Relaxed surfaces of MnZnSnO4 (P4122)

Miller indices refer to the conventional cell with roughly a = 6.2 Å, c = 8.7 Å. A slab's termination, or an adsorbate's site, needn't be the most stable one. Unless it was free, the lattice is the bulk crystal's, which may come from another functional.

A (101) slab (24 Mn, 96 O, 24 Sn and 24 Zn atoms), relaxed in r2SCAN+U with the first 68 atoms held:
168
Lattice="12.3752 0 0 6.1168 10.7578 0 0 0 29.4644" pbc="T T F"
Zn 10.071 0.512 11.532
Zn 6.942 5.891 11.532
Zn 3.975 0.46 11.606
Zn 13.221 5.839 11.606
Sn 3.955 4.001 12.201
Mn 10.025 4.203 12.201
Sn 13.201 9.38 12.201
Mn 6.896 9.581 12.201
Zn 7.023 2.233 12.797
Zn 16.269 7.612 12.797
Zn 13.211 2.338 12.871
Zn 10.081 7.717 12.871
O 5.409 3.218 13.399
O 14.655 8.596 13.399
O 7.001 0.314 13.465
O 0.928 0.469 13.528
O 10.129 0.586 13.513
O 8.637 3.132 13.52
O 2.485 3.331 13.52
O 3.872 5.693 13.465
O 10.174 5.848 13.528
O 7 5.964 13.513
O 5.507 8.511 13.52
O 11.731 8.71 13.52
O 3.982 0.431 13.638
O 11.561 3.285 13.586
O 13.228 5.81 13.638
O 8.431 8.664 13.586
Mn 8.496 4.943 14.613
Mn 17.742 10.321 14.613
Sn 10.091 2.271 14.662
Mn 5.55 4.858 14.732
Sn 11.62 5.06 14.732
Sn 6.962 7.65 14.662
Mn 14.796 10.237 14.732
Sn 8.491 10.439 14.732
Sn 14.801 5.011 14.802
Sn 11.671 10.39 14.802
Mn 4.021 2.339 14.852
Mn 13.267 7.718 14.852
O 10.174 4.033 15.827
O 7.045 9.412 15.827
O 2.404 1.328 15.936
O 5.525 1.322 15.944
O 11.521 1.389 15.945
O 13.193 4.235 15.878
O 11.65 6.707 15.936
O 14.771 6.701 15.944
O 8.392 6.768 15.945
O 10.064 9.613 15.878
O 8.783 1.351 15.999
O 3.872 4.145 15.951
O 5.654 6.73 15.999
O 13.118 9.524 15.951
O 7.046 4.17 16.066
O 16.292 9.549 16.066
Zn 13.2 2.332 16.593
Zn 10.071 7.711 16.593
Zn 7.104 2.28 16.667
Zn 16.35 7.659 16.667
Sn 10.213 0.443 17.263
Mn 3.908 0.644 17.263
Sn 7.084 5.821 17.263
Mn 13.154 6.023 17.263
Zn 10.152 4.054 17.859
Zn 3.965 4.159 17.933
Zn 7.023 9.432 17.859
Zn 13.211 9.538 17.933
Sn 13.213 2.192 6.978
Mn 6.89 2.313 7.264
Zn 3.841 0.392 8.339
O 2.262 1.407 8.272
O 7.135 3.96 8.317
Zn 10.183 0.468 8.39
O 5.577 1.313 8.36
O 8.405 1.407 8.413
O 11.771 1.513 8.411
O 13.118 3.821 8.363
Zn 13.071 5.768 8.378
Zn 7.059 5.909 8.442
O 14.702 6.622 8.516
O 16.277 9.395 8.495
O 10.129 3.946 8.638
O 3.918 4.083 8.599
O 11.457 6.648 8.637
O 5.406 6.777 8.594
O 8.691 6.78 8.678
O 10.155 9.34 8.71
O 7.016 9.383 8.703
O 12.923 9.4 8.714
Mn 14.644 8.463 9.377
Sn 3.849 5.833 9.544
Mn 2.43 3.073 9.634
Mn 5.368 3.148 9.611
Sn 8.563 3.218 9.645
Mn 10.129 5.873 9.627
Sn 5.384 8.589 9.622
Sn 6.963 0.402 9.654
Sn 11.681 3.173 9.723
Mn 11.578 8.443 9.68
Sn 8.567 8.541 9.723
Mn 0.906 0.481 9.791
O 7.083 2.239 10.703
O 16.298 7.576 10.749
O 10.067 2.356 10.807
O 8.61 4.948 10.764
O 11.572 4.926 10.817
O 13.117 2.34 10.881
O 5.314 4.926 10.917
O 10.132 7.739 10.873
O 6.971 7.773 10.883
O 8.525 10.261 10.922
O 14.522 10.348 10.898
O 17.748 10.27 10.862
O 3.923 2.335 11.003
O 14.891 4.927 10.969
O 13.013 7.764 10.956
O 11.777 10.39 11.028
O 10.082 2.15 18.441
O 11.786 4.948 18.541
O 8.54 5.057 18.459
O 5.568 5.151 18.541
O 6.959 7.564 18.499
O 17.826 10.512 18.502
O 13.16 2.292 18.605
O 14.712 5.081 18.612
O 13.324 7.712 18.648
O 10.122 7.773 18.581
O 8.62 10.378 18.613
O 11.587 10.452 18.621
O 14.878 10.484 18.576
O 3.916 2.226 18.695
O 7.078 2.219 18.704
O 16.347 7.627 18.765
Mn 11.615 6.711 19.7
Sn 10.113 9.465 19.706
Mn 2.427 1.386 19.821
Mn 11.815 1.401 19.789
Sn 13.213 4.04 19.773
Mn 8.683 6.648 19.835
Sn 5.574 6.789 19.825
Sn 14.724 6.802 19.798
Sn 5.539 1.461 19.882
Sn 8.693 1.476 19.869
Mn 16.401 9.555 19.858
Mn 7.138 4.138 20.118
O 10.353 0.642 20.73
O 4.046 0.43 20.788
O 1.067 0.583 20.792
O 2.312 3.123 20.805
O 11.767 3.072 20.789
O 13.278 5.828 20.79
O 7.149 0.539 20.866
O 7.009 6.015 20.903
O 5.534 3.143 20.972
O 8.684 3.134 20.963
Zn 3.916 4.029 21.037
O 3.951 6.049 21.041
O 11.506 8.526 21.035
O 5.499 8.5 21.106
O 8.809 8.521 21.073
Zn 13.181 9.435 21.051
Zn 7.164 9.518 21.077
Zn 10.253 4.114 21.164
O 10.202 6.018 21.218
O 14.829 8.434 21.152
Mn 16.377 7.772 22.2
Sn 10.187 7.658 22.482

A (001) slab (16 Mn, 64 O, 16 Sn and 16 Zn atoms), relaxed in r2SCAN+U:
112
Lattice="8.8005 0 0 0 8.8005 0 0 0 31.6808" pbc="T T F"
O 5.813 5.405 7.739
Zn 4.705 6.777 7.921
O 5.311 1.17 8.081
O 0.947 5.666 8.121
O 1.423 0.925 8.195
Mn 5.482 3.298 8.18
Mn 0.975 7.756 8.198
O 3.404 3.264 8.274
O 7.671 7.589 8.256
O 3.323 7.846 8.337
Sn 3.347 1.267 8.373
O 7.57 3.56 8.376
Sn 7.772 5.591 8.352
Zn 6.544 0.086 9.202
Zn 2.109 4.439 9.159
Mn 0.976 1.017 10.291
O 3.331 5.612 10.333
O 3.28 0.937 10.402
O 7.683 1.197 10.377
Sn 7.648 3.235 10.38
O 5.597 3.278 10.422
O 7.59 5.382 10.397
O 1.186 7.692 10.421
O 0.956 3.268 10.47
Sn 3.203 7.647 10.463
O 5.336 7.601 10.472
Mn 5.399 5.316 10.554
Zn 4.417 2.146 11.533
Zn 0 6.55 11.516
O 1.121 1.196 12.549
Sn 1.169 3.232 12.545
O 7.856 3.247 12.463
O 3.453 7.638 12.513
Mn 7.82 0.992 12.559
O 3.207 3.303 12.582
Mn 3.386 5.402 12.597
O 5.499 5.593 12.637
Sn 5.568 7.639 12.571
O 7.597 7.688 12.589
O 5.556 0.939 12.681
O 1.155 5.35 12.674
Zn 2.246 0.013 13.669
Zn 6.684 4.372 13.677
O 1.141 3.44 14.633
O 5.513 3.186 14.744
O 1.112 7.59 14.743
O 5.546 7.843 14.652
Sn 5.568 1.149 14.755
O 7.606 1.109 14.755
Mn 3.397 3.393 14.758
Sn 1.157 5.547 14.753
O 3.195 5.503 14.773
Mn 7.804 7.801 14.76
O 3.453 1.136 14.853
O 7.85 5.534 14.853
Zn 0.003 2.262 15.836
Zn 4.397 6.662 15.845
O 5.35 1.134 16.828
O 0.947 5.537 16.828
O 1.205 1.103 16.908
Sn 3.243 1.147 16.928
O 3.289 3.19 16.937
Mn 5.396 3.401 16.921
O 5.595 5.509 16.926
Sn 7.633 5.549 16.926
O 7.688 7.587 16.937
Mn 1.003 7.793 16.922
O 7.655 3.443 17.029
O 3.259 7.84 17.048
Zn 2.154 4.414 18.012
Zn 6.517 8.773 18.004
O 3.245 0.95 19.007
O 7.702 1.192 19.044
O 7.644 5.339 19
Mn 1.014 1.002 19.084
Sn 7.633 3.239 19.11
O 5.604 3.288 19.092
Mn 5.38 5.392 19.121
O 3.279 5.596 19.131
Sn 3.232 7.632 19.136
O 1.193 7.703 19.099
O 0.947 3.237 19.168
O 5.344 7.648 19.218
Zn 8.784 6.546 20.148
Zn 4.4 2.149 20.165
Mn 7.802 0.916 21.127
Sn 1.197 3.247 21.218
O 7.865 3.2 21.209
O 3.444 7.668 21.211
O 5.611 0.982 21.284
O 1.069 1.212 21.348
O 3.214 3.292 21.26
O 1.12 5.337 21.279
O 5.518 5.597 21.303
Sn 5.552 7.635 21.3
O 7.604 7.678 21.259
Mn 3.424 5.417 21.39
Zn 2.291 0.038 22.522
Zn 6.657 4.486 22.479
Sn 5.429 1.191 23.329
O 1.078 3.446 23.344
Sn 1.053 5.668 23.308
O 5.631 7.96 23.305
O 5.529 3.189 23.425
O 0.997 7.664 23.407
Mn 3.425 3.355 23.482
O 2.977 5.325 23.486
Mn 7.718 7.698 23.501
O 3.453 1.266 23.56
O 7.89 5.57 23.6
Zn 8.496 2.377 23.76
O 7.388 1.004 23.941

A (101) slab (24 Mn, 96 O, 24 Sn and 24 Zn atoms), relaxed in r2SCAN+U with the first 64 atoms held:
168
Lattice="12.3752 0 0 6.1168 10.7578 0 0 0 28.8688" pbc="T T F"
Zn 13.2 2.332 11.532
Zn 10.071 7.711 11.532
Zn 7.104 2.28 11.606
Zn 16.35 7.659 11.606
Sn 10.213 0.443 12.201
Mn 3.908 0.644 12.201
Sn 7.084 5.821 12.201
Mn 13.154 6.023 12.201
Zn 10.152 4.054 12.797
Zn 7.023 9.432 12.797
Zn 3.965 4.159 12.871
Zn 13.211 9.538 12.871
O 8.539 5.038 13.399
O 17.785 10.417 13.399
O 10.131 2.135 13.465
O 4.057 2.29 13.528
O 13.258 2.406 13.513
O 11.766 4.953 13.52
O 5.615 5.152 13.52
O 7.001 7.514 13.465
O 13.303 7.669 13.528
O 10.129 7.785 13.513
O 8.637 10.332 13.52
O 14.861 10.531 13.52
O 7.111 2.251 13.638
O 14.69 5.105 13.586
O 16.357 7.63 13.638
O 11.561 10.484 13.586
Mn 2.379 1.384 14.613
Mn 11.625 6.763 14.613
Mn 11.808 1.3 14.732
Sn 5.504 1.501 14.732
Sn 13.22 4.091 14.662
Mn 8.679 6.679 14.732
Sn 14.75 6.88 14.732
Sn 10.091 9.47 14.662
Sn 8.684 1.452 14.802
Sn 5.555 6.831 14.802
Mn 7.15 4.16 14.852
Mn 16.396 9.538 14.852
O 4.057 0.475 15.827
O 13.303 5.853 15.827
O 7.076 0.676 15.878
O 5.533 3.148 15.936
O 8.654 3.142 15.944
O 2.275 3.209 15.945
O 3.947 6.055 15.878
O 5.525 8.521 15.944
O 14.779 8.527 15.936
O 11.521 8.588 15.945
O 10.13 0.586 15.951
O 11.912 3.171 15.999
O 7.001 5.965 15.951
O 8.783 8.55 15.999
O 0.929 0.611 16.066
O 10.175 5.99 16.066
Zn 3.954 4.153 16.593
Zn 13.2 9.532 16.593
Zn 10.233 4.101 16.667
Zn 7.104 9.48 16.667
Sn 13.342 2.263 17.263
Mn 7.037 2.464 17.263
Sn 10.213 7.642 17.263
Mn 16.283 7.843 17.263
Sn 3.941 4.047 6.959
Mn 10.05 4.123 6.999
Sn 13.188 9.426 6.959
Mn 6.921 9.502 6.999
Zn 7.008 2.257 8.188
O 5.373 3.228 8.235
Zn 16.254 7.635 8.188
O 14.619 8.606 8.235
O 6.988 0.324 8.346
Zn 13.251 2.303 8.307
O 3.859 5.703 8.346
Zn 10.122 7.682 8.307
O 0.957 0.395 8.352
O 8.691 3.161 8.366
O 2.503 3.344 8.396
O 11.566 3.277 8.442
O 10.203 5.774 8.352
O 5.561 8.539 8.366
O 8.436 8.655 8.442
O 11.749 8.723 8.396
O 10.125 0.563 8.589
O 6.996 5.942 8.589
O 4.001 0.459 8.686
O 13.247 5.838 8.686
Mn 8.496 4.957 9.537
Mn 17.743 10.336 9.537
Sn 10.098 2.255 9.602
Mn 5.553 4.871 9.628
Sn 11.655 5.051 9.644
Sn 6.968 7.633 9.602
Mn 14.799 10.25 9.628
Sn 8.526 10.43 9.644
Mn 4.022 2.334 9.742
Sn 14.798 5.015 9.728
Mn 13.268 7.713 9.742
Sn 11.668 10.394 9.728
O 10.187 4.034 10.724
O 7.058 9.413 10.724
O 2.377 1.328 10.847
O 13.201 4.19 10.816
O 11.623 6.707 10.847
O 10.071 9.569 10.816
O 5.545 1.338 10.872
O 11.545 1.405 10.902
O 3.876 4.144 10.861
O 14.791 6.717 10.872
O 8.416 6.784 10.902
O 13.123 9.523 10.861
O 8.771 1.38 10.958
O 7.043 4.162 11.001
O 5.641 6.759 10.958
O 16.289 9.541 11.001
Zn 4.095 0.53 17.875
Zn 10.17 0.596 17.913
Zn 13.341 5.909 17.875
Zn 7.041 5.975 17.913
O 2.354 1.339 18.473
O 11.809 1.647 18.493
O 13.396 3.939 18.548
O 11.6 6.718 18.473
O 8.68 7.026 18.493
O 10.267 9.318 18.548
O 5.626 1.58 18.629
O 8.559 1.56 18.6
O 3.864 4.235 18.572
O 5.43 6.939 18.6
O 14.872 6.959 18.629
O 13.11 9.614 18.572
O 7.093 4.09 18.656
O 10.261 4.167 18.714
O 7.132 9.546 18.714
O 16.339 9.468 18.656
Mn 5.539 3.269 19.749
Mn 14.784 8.648 19.749
Mn 1.082 0.52 19.798
Sn 7.104 0.561 19.837
Mn 2.554 3.289 19.764
Sn 3.975 5.94 19.837
Mn 10.329 5.899 19.798
Mn 11.8 8.668 19.764
Sn 11.845 3.228 19.912
Sn 8.678 3.293 19.851
Sn 8.715 8.607 19.912
Sn 5.549 8.672 19.851
O 13.48 2.246 20.636
O 10.35 7.625 20.636
O 4.019 2.545 20.664
O 5.506 4.922 20.736
O 13.265 7.924 20.664
O 14.752 10.301 20.737
O 7.192 2.351 20.812
O 10.252 2.392 20.844
O 11.826 4.965 20.85
O 8.84 5.11 20.762
O 16.438 7.73 20.812
O 7.123 7.771 20.844
O 8.696 10.344 20.85
O 18.086 10.488 20.762
Zn 10.244 0.488 20.941
O 14.89 5.059 20.853
Zn 7.115 5.867 20.941
O 11.761 10.439 20.854
Zn 4.087 0.693 21.005
Zn 13.333 6.072 21.005

A (110) slab (16 Mn, 64 O, 16 Sn and 16 Zn atoms), relaxed in r2SCAN+U:
112
Lattice="8.7004 0 0 0 8.8005 0 0 0 31.881" pbc="T T F"
O 1.956 0.808 7.857
Zn 3.319 1.949 8.009
O 6.648 1.195 8.134
Mn 4.348 5.575 8.141
O 4.143 7.689 8.114
O 0.055 3.101 8.204
Mn 6.646 3.3 8.161
O 2.245 5.579 8.213
O 4.386 3.35 8.325
O 6.353 5.293 8.336
Sn 8.62 1.122 8.411
Sn 2.175 7.555 8.424
O 0.17 7.895 8.393
Zn 5.471 8.746 9.135
Zn 1.088 4.388 9.265
O 4.255 1.242 10.29
Sn 6.543 5.541 10.306
O 0.059 1.116 10.438
Sn 4.376 3.299 10.426
O 6.433 3.41 10.44
O 4.442 5.367 10.437
O 6.505 7.581 10.396
O 2.172 7.703 10.444
Mn 8.664 7.77 10.544
O 2.29 3.237 10.58
O 8.612 5.508 10.555
Mn 2.138 0.961 10.699
Zn 7.617 2.267 11.578
Zn 3.279 6.527 11.582
Mn 4.369 0.995 12.492
O 4.258 3.243 12.515
O 6.631 5.535 12.455
Mn 6.515 7.773 12.514
O 6.513 1.094 12.729
O 2.2 1.203 12.731
Sn 2.182 3.248 12.717
O 0.113 3.44 12.704
O 2.072 5.345 12.693
Sn 8.695 5.545 12.679
O 8.697 7.587 12.656
O 4.349 7.709 12.747
Zn 5.46 4.417 13.676
Zn 1.073 8.775 13.822
O 8.69 5.512 14.727
O 4.453 0.957 14.797
Sn 6.523 1.156 14.77
O 6.526 3.197 14.818
O 2.184 3.301 14.756
O 4.358 5.611 14.815
Sn 4.351 7.653 14.786
O 6.424 7.849 14.796
Mn 2.166 5.407 14.95
O 8.595 1.141 14.984
Mn 0.004 3.41 14.959
O 2.277 7.652 14.998
Zn 3.265 2.14 15.945
Zn 7.615 6.661 15.936
O 6.627 1.149 16.883
Mn 6.516 3.393 16.931
Mn 4.354 5.39 16.922
O 4.245 7.66 16.897
O 2.074 0.952 17.085
Sn 0 1.148 17.095
O 0.008 3.19 17.066
O 6.534 5.5 17.125
O 2.176 5.604 17.063
Sn 2.173 7.644 17.111
O 0.103 7.844 17.084
O 4.34 3.288 17.154
Zn 5.423 0.026 18.059
Zn 1.109 4.383 18.205
O 8.699 1.092 19.133
O 6.55 7.598 19.15
O 4.347 1.213 19.225
Sn 4.345 3.255 19.202
O 6.423 3.455 19.188
O 4.463 5.361 19.177
Sn 6.532 5.553 19.164
O 2.163 7.707 19.152
Mn 2.164 1.027 19.367
O 2.281 3.266 19.426
O 8.608 5.558 19.366
Mn 0.019 7.805 19.389
Zn 7.629 2.273 20.299
Zn 3.267 6.534 20.303
Mn 6.488 7.839 21.182
Mn 4.314 1.03 21.337
O 4.261 3.292 21.326
O 6.641 5.564 21.301
O 6.522 1.098 21.437
O 0.092 3.434 21.444
O 2.083 5.391 21.44
O 4.409 7.684 21.443
O 2.155 1.219 21.485
Sn 0.026 5.502 21.455
Sn 2.193 3.259 21.575
O 8.606 7.559 21.591
Zn 5.438 4.412 22.616
Zn 1.12 0.054 22.746
O 4.52 0.906 23.488
Sn 6.525 1.246 23.457
O 2.003 3.507 23.545
Sn 4.27 7.679 23.47
O 0.036 5.451 23.556
O 6.595 3.222 23.668
Mn 8.699 3.226 23.74
Mn 2.296 5.5 23.72
O 4.405 5.7 23.677
O 2.298 7.606 23.747
O 8.494 1.111 23.767
Zn 7.669 6.851 23.872
O 6.307 7.993 24.024

A (112) slab (16 Mn, 64 O, 16 Sn and 16 Zn atoms), relaxed in r2SCAN+U:
112
Lattice="8.8005 0 0 0 12.3752 0 0 0 26.6274" pbc="T T F"
Sn 7.126 2.392 7.042
O 1.546 5.109 7.343
O 1.186 8.481 7.449
O 1.087 2.045 7.503
O 5.255 3.284 7.539
Mn 3.769 4.78 7.532
Sn 1.186 6.773 8.454
O 7.842 0.717 8.605
O 7.851 3.619 8.624
O 3.327 6.666 8.622
Mn 1.064 0.701 8.717
Sn 1.137 3.638 8.73
O 7.865 6.776 8.695
Mn 1.13 9.831 8.662
O 3.074 9.96 8.749
O 3.043 0.588 8.804
Zn 4.25 2.135 8.822
O 7.965 9.891 8.792
Zn 4.069 8.365 9.02
O 3.119 3.682 9.105
Zn 6.899 5.188 9.157
Zn 7.017 11.486 9.183
O 1.056 5.291 10.05
Sn 7.695 8.306 10.032
O 1.127 11.445 9.953
O 1.003 8.203 10.119
O 5.637 8.365 10.148
Sn 3.257 11.45 10.117
Mn 7.765 2.102 10.285
O 1.025 2.21 10.269
Mn 3.231 5.351 10.323
O 5.385 11.516 10.269
O 5.439 5.18 10.372
O 5.532 2.116 10.469
O 3.274 10 11.614
O 3.43 0.464 11.714
Zn 0.016 5.277 11.749
Mn 5.392 6.866 11.711
O 7.63 6.938 11.673
O 7.67 9.676 11.671
Zn 8.792 11.361 11.734
O 7.576 0.549 11.751
Sn 5.53 0.557 11.846
Zn 2.248 2.139 11.779
Sn 5.51 3.72 11.799
O 7.552 3.722 11.791
Zn 2.135 8.357 11.751
Mn 5.399 9.813 11.785
O 3.29 6.739 11.928
O 3.429 3.777 11.959
O 5.532 2.144 13.224
Sn 7.65 8.277 13.245
O 5.494 11.453 13.218
Mn 7.784 2.221 13.278
O 1.201 5.221 13.345
O 5.345 5.191 13.262
O 5.601 8.329 13.282
Mn 3.383 11.329 13.35
O 1.094 2.098 13.41
Sn 3.25 5.274 13.382
O 0.945 8.359 13.365
O 1.132 11.407 13.403
O 7.69 6.811 14.699
O 7.829 9.774 14.668
Sn 1.13 0.618 14.782
Mn 0.999 3.738 14.842
Sn 1.109 9.83 14.829
O 3.151 9.829 14.836
Zn 6.648 11.411 14.848
O 3.176 0.626 14.876
O 7.83 0.711 14.913
Zn 4.392 2.189 14.894
Zn 6.536 5.193 14.876
Mn 0.992 6.684 14.917
Zn 4.416 8.273 14.878
O 7.674 3.55 15.014
O 3.269 3.874 14.956
O 3.23 6.612 14.954
O 1.131 11.434 16.159
Mn 7.632 8.199 16.304
O 1.039 8.37 16.256
Mn 3.365 11.449 16.342
O 0.985 2.034 16.358
O 5.425 11.34 16.358
Sn 7.657 2.101 16.51
O 1.237 5.186 16.479
O 5.404 5.348 16.508
Sn 3.295 5.244 16.596
O 5.456 8.26 16.578
O 5.527 2.105 16.675
Zn 2.617 2.064 17.445
Zn 2.499 8.363 17.471
O 7.52 9.868 17.522
Zn 8.469 5.186 17.608
O 7.443 0.587 17.824
O 3.565 3.659 17.836
Zn 8.65 11.416 17.805
Mn 5.464 0.475 17.911
O 7.474 3.591 17.879
O 3.464 6.775 17.933
Sn 5.537 9.912 17.898
O 3.442 0.458 18.023
Mn 5.531 3.72 17.965
O 7.728 6.884 18.005
O 3.451 9.932 18.004
Sn 5.586 6.778 18.173
Mn 8.169 8.77 19.096
O 0.855 10.266 19.088
O 5.487 11.505 19.124
O 5.586 5.069 19.178
O 5.946 8.442 19.284
Sn 2.726 11.159 19.585
